Relaxed surfaces of PrH3 (Pnnm)

Miller indices refer to the conventional cell with roughly a = 19.9 Å, b = 4.1 Å, c = 5.1 Å. A slab's termination, or an adsorbate's site, needn't be the most stable one. Unless it was free, the lattice is the bulk crystal's, which may come from another functional.

A (011) slab (120 H and 40 Pr atoms), relaxed in r2SCAN with the first 54 atoms held:
160
Lattice="6.5764 0 0 0 19.8718 0 0 0 28.3988" pbc="T T F"
H 0.207 1.995 12.09
H 3.495 7.941 12.09
Pr 1.589 11.926 12.394
Pr 4.877 17.882 12.394
Pr 1.429 0 12.595
Pr 1.439 3.964 12.581
Pr 4.727 5.972 12.581
Pr 4.717 9.936 12.595
Pr 4.706 13.9 12.608
Pr 1.418 15.908 12.608
Pr 4.556 1.99 12.795
Pr 1.268 7.946 12.795
H 5.938 11.931 13.099
H 2.65 17.877 13.099
H 5.804 3.959 13.31
H 2.516 5.977 13.31
H 5.75 0 13.423
H 2.462 9.936 13.423
H 2.363 13.895 13.5
H 5.651 15.912 13.5
H 2.186 1.995 13.678
H 5.474 7.941 13.678
H 3.819 11.949 13.715
H 0.53 17.858 13.715
H 3.639 3.932 13.938
H 0.351 6.004 13.938
H 3.43 0 14.199
H 0.142 9.936 14.199
H 6.509 13.867 14.46
H 3.221 15.94 14.46
H 6.329 2.014 14.684
H 3.041 7.922 14.684
H 1.385 11.931 14.721
H 4.674 17.877 14.721
H 1.209 3.959 14.898
H 4.497 5.977 14.898
H 1.11 0 14.976
H 4.398 9.936 14.976
H 4.344 13.895 15.089
H 1.056 15.912 15.089
H 4.209 1.995 15.3
H 0.921 7.941 15.3
Pr 5.592 11.926 15.604
Pr 2.303 17.882 15.604
Pr 5.431 0 15.804
Pr 5.442 3.964 15.791
Pr 2.153 5.972 15.791
Pr 2.143 9.936 15.804
Pr 2.132 13.9 15.817
Pr 5.42 15.908 15.817
Pr 1.982 1.99 16.004
Pr 5.27 7.946 16.004
H 3.364 11.931 16.308
H 0.076 17.877 16.308
H 1.965 19.352 8.004
H 5.65 10.898 8.125
H 1.837 16.129 8.117
H 4.671 17.86 8.074
H 5.273 13.586 8.157
H 5.029 2.058 8.363
H 6.273 4.155 8.443
H 2.96 5.728 8.432
H 1.774 7.819 8.386
H 2.993 9.866 8.583
H 1.72 11.911 8.623
H 2.869 13.929 8.621
H 6.122 0.018 8.709
H 5.973 7.905 8.735
H 6.105 15.876 8.741
H 2.624 2.041 8.778
Pr 3.887 15.923 9.226
Pr 0.601 17.889 9.173
Pr 3.84 19.826 9.213
Pr 0.717 9.892 9.312
Pr 3.983 11.965 9.255
Pr 0.669 13.98 9.311
Pr 4.048 3.858 9.423
Pr 0.762 6.013 9.43
Pr 0.442 1.933 9.613
Pr 3.799 7.873 9.552
H 2.804 17.842 9.742
H 5.046 5.933 9.959
H 1.746 3.973 10.098
H 1.639 0.012 10.25
H 4.92 9.873 10.232
H 4.968 17.887 10.16
H 4.91 13.956 10.324
H 1.615 15.834 10.319
H 0.086 11.929 10.392
H 4.7 1.898 10.513
H 1.528 8.039 10.532
H 6.09 3.918 10.767
H 2.873 6.061 10.756
H 2.521 10.509 10.797
H 2.536 13.48 10.977
H 6.059 19.809 11.211
H 5.646 7.853 11.408
H 5.914 15.977 11.405
H 2.351 2.033 11.484
H 4.118 11.925 11.527
H 0.779 17.867 11.491
H 3.641 19.778 11.641
H 3.768 3.964 11.683
H 0.508 5.969 11.684
H 0.404 9.922 11.711
H 3.609 15.923 11.701
H 0.379 13.887 11.783
H 3.192 3.951 16.616
H 6.538 5.987 16.698
H 6.38 13.9 16.716
H 3.064 15.905 16.715
H 3.168 19.858 16.688
H 6.507 9.842 16.757
H 6.03 1.989 16.872
H 2.792 7.931 16.908
H 1.221 11.969 16.915
H 4.234 6.041 16.994
H 4.502 17.789 16.991
H 4.089 9.873 17.188
H 1.035 3.544 17.422
H 1.051 0.573 17.601
H 4.058 13.853 17.632
H 0.698 15.997 17.643
H 5.447 11.834 17.886
H 2.044 17.975 17.867
H 3.485 1.993 18.007
H 5.238 4.02 18.075
H 1.957 5.898 18.079
H 1.933 9.948 18.149
H 5.18 7.951 18.239
H 5.228 19.809 18.167
H 1.825 13.909 18.301
H 5.102 15.869 18.44
H 0.767 7.906 18.657
Pr 3.129 11.869 18.786
Pr 6.349 17.809 18.847
Pr 6.099 13.794 18.976
Pr 2.81 15.949 18.969
Pr 6.165 2.029 19.144
Pr 2.903 4.044 19.088
Pr 2.855 19.828 19.087
Pr 6.261 5.987 19.173
Pr 2.97 7.953 19.226
Pr 6.308 9.89 19.186
H 0.947 11.977 19.621
H 4.043 5.94 19.657
H 4.026 9.954 19.69
H 4.174 17.841 19.664
H 1.851 1.976 19.776
H 0.702 3.993 19.777
H 0.578 19.801 19.815
H 5.119 11.994 20.036
H 3.875 14.091 19.956
H 0.612 15.664 19.967
H 1.798 17.755 20.013
H 4.875 3.65 20.242
H 4.498 0.962 20.274
H 1.735 6.193 20.282
H 5.477 7.924 20.325
H 1.606 9.416 20.395

A (011) slab (120 H and 40 Pr atoms), relaxed in r2SCAN with the first 58 atoms held:
160
Lattice="6.5764 0 0 0 19.8718 0 0 0 28.1379" pbc="T T F"
H 3.684 0 11.766
H 0.395 9.936 11.766
H 0.341 13.895 11.879
H 3.63 15.912 11.879
H 0.207 1.995 12.09
H 3.495 7.941 12.09
Pr 1.589 11.926 12.394
Pr 4.877 17.882 12.394
Pr 1.429 0 12.595
Pr 1.439 3.964 12.581
Pr 4.727 5.972 12.581
Pr 4.717 9.936 12.595
Pr 4.706 13.9 12.608
Pr 1.418 15.908 12.608
Pr 4.556 1.99 12.795
Pr 1.268 7.946 12.795
H 5.938 11.931 13.099
H 2.65 17.877 13.099
H 5.804 3.959 13.31
H 2.516 5.977 13.31
H 5.75 0 13.423
H 2.462 9.936 13.423
H 2.363 13.895 13.5
H 5.651 15.912 13.5
H 2.186 1.995 13.678
H 5.474 7.941 13.678
H 3.819 11.949 13.715
H 0.53 17.858 13.715
H 3.639 3.932 13.938
H 0.351 6.004 13.938
H 3.43 0 14.199
H 0.142 9.936 14.199
H 6.509 13.867 14.46
H 3.221 15.94 14.46
H 6.329 2.014 14.684
H 3.041 7.922 14.684
H 1.385 11.931 14.721
H 4.674 17.877 14.721
H 1.209 3.959 14.898
H 4.497 5.977 14.898
H 1.11 0 14.976
H 4.398 9.936 14.976
H 4.344 13.895 15.089
H 1.056 15.912 15.089
H 4.209 1.995 15.3
H 0.921 7.941 15.3
Pr 5.592 11.926 15.604
Pr 2.303 17.882 15.604
Pr 5.431 0 15.804
Pr 5.442 3.964 15.791
Pr 2.153 5.972 15.791
Pr 2.143 9.936 15.804
Pr 2.132 13.9 15.817
Pr 5.42 15.908 15.817
Pr 1.982 1.99 16.004
Pr 5.27 7.946 16.004
H 3.364 11.931 16.308
H 0.076 17.877 16.308
H 5.226 10.446 8.035
H 1.938 19.361 8.035
H 1.338 11.942 8.101
H 5.121 13.638 8.101
H 1.833 16.17 8.101
H 4.626 17.865 8.101
H 5.002 2.077 8.38
H 1.713 7.859 8.38
H 6.206 4.186 8.474
H 2.918 5.75 8.474
H 6.095 0.016 8.739
H 2.807 9.919 8.739
H 2.765 13.928 8.742
H 6.053 15.88 8.742
H 2.604 2.051 8.802
H 5.893 7.885 8.802
Pr 0.531 9.976 9.227
Pr 3.869 11.944 9.179
Pr 0.581 17.863 9.179
Pr 3.819 19.832 9.227
Pr 0.544 13.902 9.255
Pr 3.832 15.906 9.255
Pr 4.015 3.883 9.445
Pr 0.726 6.053 9.445
Pr 0.415 1.943 9.617
Pr 3.703 7.993 9.617
H 6.071 11.947 9.81
H 2.783 17.861 9.81
H 1.704 3.973 10.112
H 4.992 5.963 10.112
H 1.667 11.908 10.17
H 4.956 17.9 10.17
H 1.628 0.029 10.278
H 4.917 9.907 10.278
H 4.858 13.953 10.316
H 1.57 15.855 10.316
H 4.667 1.901 10.523
H 1.379 8.035 10.523
H 6.055 3.876 10.81
H 2.766 6.06 10.81
H 2.756 9.958 11.248
H 6.044 19.85 11.248
H 2.601 13.834 11.42
H 5.889 15.974 11.42
H 2.356 2.047 11.519
H 5.644 7.888 11.519
H 4.016 11.926 11.511
H 0.728 17.882 11.511
H 3.748 3.973 11.714
H 0.46 5.963 11.714
H 3.151 0.001 16.72
H 3.203 4.023 16.672
H 6.491 5.913 16.672
H 6.439 9.935 16.72
H 6.326 13.898 16.756
H 3.038 15.91 16.756
H 5.969 2.003 16.894
H 2.681 7.933 16.894
H 1.222 12.008 17.021
H 4.51 17.8 17.021
H 1.021 3.511 17.453
H 4.309 6.425 17.453
H 1.008 0.594 17.613
H 4.297 9.342 17.613
H 3.946 13.838 17.697
H 0.658 15.97 17.697
H 5.299 11.832 17.882
H 2.01 17.976 17.882
H 3.479 2.026 18.06
H 5.182 4.054 18.069
H 1.893 5.882 18.069
H 0.191 7.91 18.06
H 1.895 9.983 18.192
H 5.183 19.825 18.192
H 1.754 13.935 18.454
H 5.042 15.872 18.454
Pr 3.012 11.987 18.849
Pr 6.3 17.82 18.849
Pr 6.044 13.83 18.998
Pr 2.756 15.978 18.998
Pr 6.1 2.007 19.144
Pr 2.803 4.03 19.116
Pr 6.092 5.906 19.116
Pr 2.812 7.929 19.144
Pr 6.1 9.977 19.097
Pr 2.812 19.831 19.097
H 0.845 11.953 19.687
H 4.134 17.855 19.687
H 1.788 1.982 19.794
H 0.617 4.004 19.78
H 3.905 5.932 19.78
H 5.076 7.954 19.794
H 3.814 9.993 19.823
H 0.526 19.814 19.823
H 5.041 12.022 20.035
H 3.807 14.107 20.005
H 0.519 15.701 20.005
H 1.752 17.786 20.035
H 4.831 3.688 20.221
H 1.542 6.247 20.221
H 4.442 0.967 20.308
H 1.153 8.969 20.308

A (501) slab (120 H and 40 Pr atoms), relaxed in r2SCAN with the first 50 atoms held:
160
Lattice="4.1143 0 0 0 32.4491 0 0 0 28.1069" pbc="T T F"
Pr 4.097 1.628 12.464
Pr 2.314 4.865 12.474
Pr 0 8.112 12.472
Pr 1.801 11.358 12.47
Pr 0.017 14.595 12.48
Pr 2.074 17.853 12.464
Pr 3.858 21.09 12.474
Pr 2.057 24.336 12.472
Pr 0.257 27.583 12.47
Pr 2.04 30.82 12.48
H 1.935 2.635 13.238
H 2.057 9.093 13.232
H 0.122 18.86 13.238
H 0 25.317 13.232
H 0.371 5.887 13.273
H 3.743 12.387 13.26
H 2.179 15.596 13.262
H 1.686 22.112 13.273
H 2.428 28.611 13.26
H 3.992 31.821 13.262
H 3.78 3.676 14.009
H 0 10.14 14.043
H 1.436 13.401 14.022
H 2.392 19.901 14.009
H 2.057 26.364 14.043
H 0.621 29.625 14.022
H 1.723 0.379 14.077
H 2.679 6.879 14.064
H 0.335 16.603 14.077
H 3.493 23.103 14.064
H 3.992 1.42 14.848
H 1.935 4.683 14.825
H 0.371 7.893 14.826
H 3.743 14.392 14.813
H 2.179 17.645 14.848
H 0.122 20.908 14.825
H 1.686 24.117 14.826
H 2.428 30.617 14.813
H 2.057 11.187 14.854
H 0 27.411 14.854
Pr 2.04 2.427 15.622
Pr 4.097 5.684 15.606
Pr 2.314 8.921 15.616
Pr 0 12.168 15.614
Pr 1.801 15.414 15.612
Pr 0.017 18.651 15.622
Pr 2.074 21.909 15.606
Pr 3.858 25.146 15.616
Pr 2.057 28.392 15.614
Pr 0.257 31.639 15.612
H 3.638 5.774 8.127
H 2.534 21.999 8.127
H 0.306 12.357 8.218
H 1.751 28.581 8.218
H 2.034 2.883 8.446
H 0.089 8.178 8.354
H 1.97 16.038 8.377
H 0.023 19.108 8.446
H 1.969 24.402 8.354
H 0.088 32.262 8.377
H 2.132 9.529 8.503
H 4.049 14.675 8.469
H 4.04 25.754 8.503
H 2.123 30.899 8.469
Pr 2.201 7.257 9.208
Pr 3.97 23.481 9.208
Pr 2.131 0.545 9.316
Pr 1.96 13.729 9.295
Pr 4.04 16.769 9.316
Pr 0.097 29.954 9.295
Pr 4.046 3.94 9.412
Pr 0.06 10.351 9.365
Pr 2.126 20.165 9.412
Pr 1.997 26.576 9.365
H 1.973 4.989 9.89
H 0.084 21.213 9.89
H 0.138 1.655 10.029
H 2.124 11.487 10.007
H 1.919 17.88 10.029
H 4.047 27.712 10.007
H 3.53 8.432 10.373
H 2.641 24.656 10.373
H 0.843 15.165 10.471
H 1.215 31.39 10.471
H 3.927 6.053 10.567
H 2.244 22.277 10.567
H 0.188 12.751 10.709
H 2.882 15.508 10.693
H 1.87 28.975 10.709
H 3.289 31.732 10.693
H 1.387 9.342 10.904
H 0.67 25.567 10.904
H 2.629 2.969 10.954
H 3.543 19.194 10.954
H 1.961 0.683 11.63
H 0.377 3.876 11.638
H 2.029 7.085 11.559
H 3.768 10.399 11.633
H 2.126 13.568 11.633
H 0.096 16.907 11.63
H 1.68 20.1 11.638
H 0.028 23.31 11.559
H 2.403 26.623 11.633
H 4.046 29.792 11.633
H 2.439 0.187 16.408
H 1.889 6.767 16.382
H 0.354 9.918 16.378
H 2.112 13.166 16.436
H 3.732 16.412 16.408
H 0.168 22.992 16.382
H 1.703 26.142 16.378
H 4.059 29.39 16.436
H 0.109 3.408 16.471
H 1.948 19.632 16.471
H 0.602 1.088 17.002
H 2.459 4.612 16.994
H 1.456 17.313 17.002
H 3.713 20.836 16.994
H 3.722 7.739 17.098
H 2.771 10.944 17.14
H 2.449 23.964 17.098
H 3.4 27.168 17.14
H 0.232 14.042 17.302
H 1.825 30.267 17.302
H 0.675 11.745 17.641
H 1.382 27.969 17.641
H 2.272 2.34 17.826
H 3.899 18.564 17.826
H 0.243 5.539 17.896
H 1.814 21.764 17.896
H 1.974 8.779 18.043
H 0.084 25.004 18.043
H 2.171 15.25 18.054
H 4.001 31.474 18.054
Pr 1.939 0.218 18.701
Pr 4.085 9.902 18.665
Pr 0.118 16.443 18.701
Pr 2.086 26.126 18.665
Pr 2.243 6.469 18.751
Pr 1.922 13.021 18.809
Pr 3.929 22.693 18.751
Pr 0.135 29.246 18.809
Pr 4.032 3.347 18.946
Pr 2.139 19.571 18.946
H 1.961 4.334 19.304
H 0.096 20.558 19.304
H 3.996 1.02 19.409
H 2.176 17.244 19.409
H 0.06 7.727 19.581
H 1.999 10.714 19.563
H 4.042 12.069 19.628
H 1.997 23.952 19.581
H 0.059 26.938 19.563
H 2.13 28.294 19.628
H 0.406 14.434 19.844
H 1.652 30.659 19.844
H 1.905 2.171 19.956
H 0.152 18.395 19.956
H 3.875 5.358 20.062
H 2.297 21.583 20.062

A (100) slab (30 H and 10 Pr atoms), relaxed in r2SCAN with the first 16 atoms held:
40
Lattice="4.1143 0 0 0 5.1305 0 0 0 33.4237" pbc="T T F"
Pr 3.858 0 13.734
H 1.686 1.297 13.739
H 1.686 3.834 13.739
H 3.493 2.565 13.757
H 2.392 0 15.675
H 0.122 1.295 15.703
Pr 2.074 2.565 15.708
H 0.122 3.835 15.703
Pr 0.017 0 17.716
H 2.179 1.27 17.72
H 0.335 2.565 17.748
H 2.179 3.861 17.72
H 1.436 0 19.666
H 3.743 1.268 19.685
Pr 1.801 2.565 19.69
H 3.743 3.862 19.685
H 3.967 1.398 7.696
H 3.967 3.733 7.696
Pr 1.935 2.565 7.977
H 1.938 0 8.093
Pr 3.864 0 9.645
H 3.397 2.565 9.709
H 1.585 1.383 9.823
H 1.585 3.747 9.823
H 2.34 0 11.72
H 0.063 1.3 11.727
H 0.063 3.83 11.727
Pr 2.067 2.565 11.781
Pr 0.01 0 21.643
H 2.12 1.265 21.697
H 0.283 2.565 21.704
H 2.12 3.866 21.697
H 3.642 1.182 23.601
H 3.642 3.948 23.601
H 1.34 0 23.715
Pr 1.807 2.565 23.779
H 3.995 2.565 25.33
Pr 3.993 0 25.447
H 1.91 1.168 25.728
H 1.91 3.963 25.728

A (111) slab (120 H and 40 Pr atoms), relaxed in r2SCAN with the first 62 atoms held:
160
Lattice="6.5764 0 0 2.574 20.1294 0 0 0 29.2822" pbc="T T F"
Pr 4.556 0.909 12.248
Pr 1.439 2.892 12.352
H 3.495 6.896 12.502
H 6.972 8.917 12.5
H 3.104 16.939 12.518
H 3.959 10.928 12.567
H 2.506 12.881 12.618
H 8.324 18.974 12.551
Pr 4.727 4.874 12.673
H 5.794 14.927 12.948
H 2.186 0.773 13.121
H 5.804 2.771 13.071
Pr 1.268 6.789 13.198
H 6.918 12.808 13.243
Pr 4.717 8.785 13.318
H 6.004 18.85 13.318
H 2.516 4.762 13.392
Pr 1.589 10.782 13.437
H 7.248 16.797 13.515
H 3.63 14.799 13.565
H 3.639 2.643 13.687
H 6.927 4.69 14.017
Pr 4.706 12.696 13.963
H 6.329 0.631 14.117
H 5.474 6.643 14.069
H 2.462 8.653 14.136
H 5.938 10.675 14.133
H 3.684 18.726 14.084
Pr 7.994 14.679 14.283
Pr 4.877 16.661 14.387
H 1.209 2.518 14.639
H 4.209 0.515 14.722
H 3.819 10.594 14.745
H 2.363 12.549 14.843
H 6.718 8.529 14.902
Pr 8.005 18.594 14.902
H 4.497 4.509 14.961
H 3.041 6.464 15.059
H 2.65 16.544 15.082
H 5.651 14.541 15.165
Pr 1.982 0.397 15.417
Pr 5.442 2.38 15.521
H 0.921 6.384 15.671
H 4.398 8.405 15.668
H 1.385 10.416 15.735
H 7.107 16.428 15.687
H 5.75 18.462 15.72
Pr 2.153 4.362 15.841
H 6.509 12.369 15.787
H 3.221 14.415 16.117
H 3.23 2.259 16.239
H 6.188 0.262 16.289
Pr 5.27 6.277 16.367
H 4.344 12.296 16.412
Pr 2.143 8.273 16.486
H 3.43 18.338 16.486
H 6.518 4.251 16.561
Pr 5.592 10.27 16.606
H 7.632 14.287 16.733
H 4.674 16.285 16.683
H 1.065 2.132 16.856
Pr 2.132 12.184 17.131
H 5.525 0.602 7.552
H 2.657 1.493 8.007
H 5.809 3.647 8.3
H 1.533 3.523 8.541
H 2.882 5.519 8.719
Pr 6.424 19.698 8.704
H 1.654 7.499 8.854
Pr 0.454 1.527 9.028
H 6.003 10.729 9.047
H 5.828 7.401 9.139
H 6.513 17.523 9.115
Pr 3.671 3.391 9.255
H 2.954 9.504 9.28
H 4.226 19.688 9.391
Pr 7.145 5.381 9.518
H 5.277 13.22 9.591
H 4.768 1.363 9.818
Pr 3.679 7.378 10.046
H 8.406 15.302 9.961
H 8.32 19.37 10.005
H 2.857 13.232 10.053
H 4.823 5.21 10.246
Pr 7.247 9.188 10.176
Pr 4.165 11.342 10.336
H 3.202 17.253 10.348
H 2.425 1.732 10.457
H 6.63 3.222 10.46
H 6.144 15.289 10.524
H 2.391 4.51 10.786
H 4.976 9.144 10.844
Pr 7.263 13.308 10.833
H 1.494 6.986 10.935
H 1.833 11.141 10.864
H 6.149 19.335 10.9
Pr 3.94 15.14 11.108
Pr 7.451 17.075 11.176
H 0.257 1.042 11.336
H 3.947 3.024 11.435
H 6.264 11.104 11.418
H 2.698 8.937 11.638
H 5.628 7 11.747
H 4.909 13.063 11.727
Pr 3.923 18.961 11.723
H 6.97 5.028 11.763
H 5.177 17.041 11.79
H 8.192 15.019 12.042
H 4.249 4.233 17.013
H 7.743 18.24 17.112
H 3.822 0.145 17.24
H 2.841 6.131 17.223
H 6.53 8.001 17.403
H 3.358 10.154 17.401
Pr 5.429 14.163 17.398
H 5.291 2.079 17.744
H 4.13 7.988 17.805
Pr 2.305 16.303 17.763
H 1.721 0.03 17.87
H 7.729 10.079 17.868
H 6.351 11.997 18.005
H 1.983 4.007 18.074
H 3.12 13.988 18.246
Pr 5.53 18.18 18.17
H 6.616 15.978 18.339
H 5.241 5.893 18.56
Pr 8.6 20.043 18.558
Pr 3.013 1.916 18.724
H 1.977 7.9 18.779
H 5.462 9.829 18.844
H 3.334 18.092 18.862
H 0.822 5.791 19.005
H 4.012 11.856 18.98
H 4.464 15.654 19.051
Pr 6.332 3.771 19.153
H 7.353 13.807 19.168
H 7.656 17.882 19.183
H 0.82 1.64 19.418
Pr 3.02 5.731 19.522
H 6.246 19.94 19.458
H 4.107 3.738 19.554
H 1.888 11.667 19.625
Pr 6.371 7.644 19.817
Pr 3.2 9.661 19.781
H 5.238 13.626 19.816
H 5.082 1.66 19.853
H 2.005 15.672 20.086
Pr 6.215 11.533 20.226
H 1.823 3.795 20.273
H 4.104 7.619 20.31
H 5.499 17.519 20.339
Pr 3.003 13.571 20.416
H 5.553 5.516 20.611
H 7.576 9.625 20.584
Pr 6.293 15.464 20.599
H 1.692 7.029 20.926
H 5.207 9.584 20.988
H 3.974 11.602 21.232
H 7.403 13.379 21.499
H 4.451 14.734 21.794
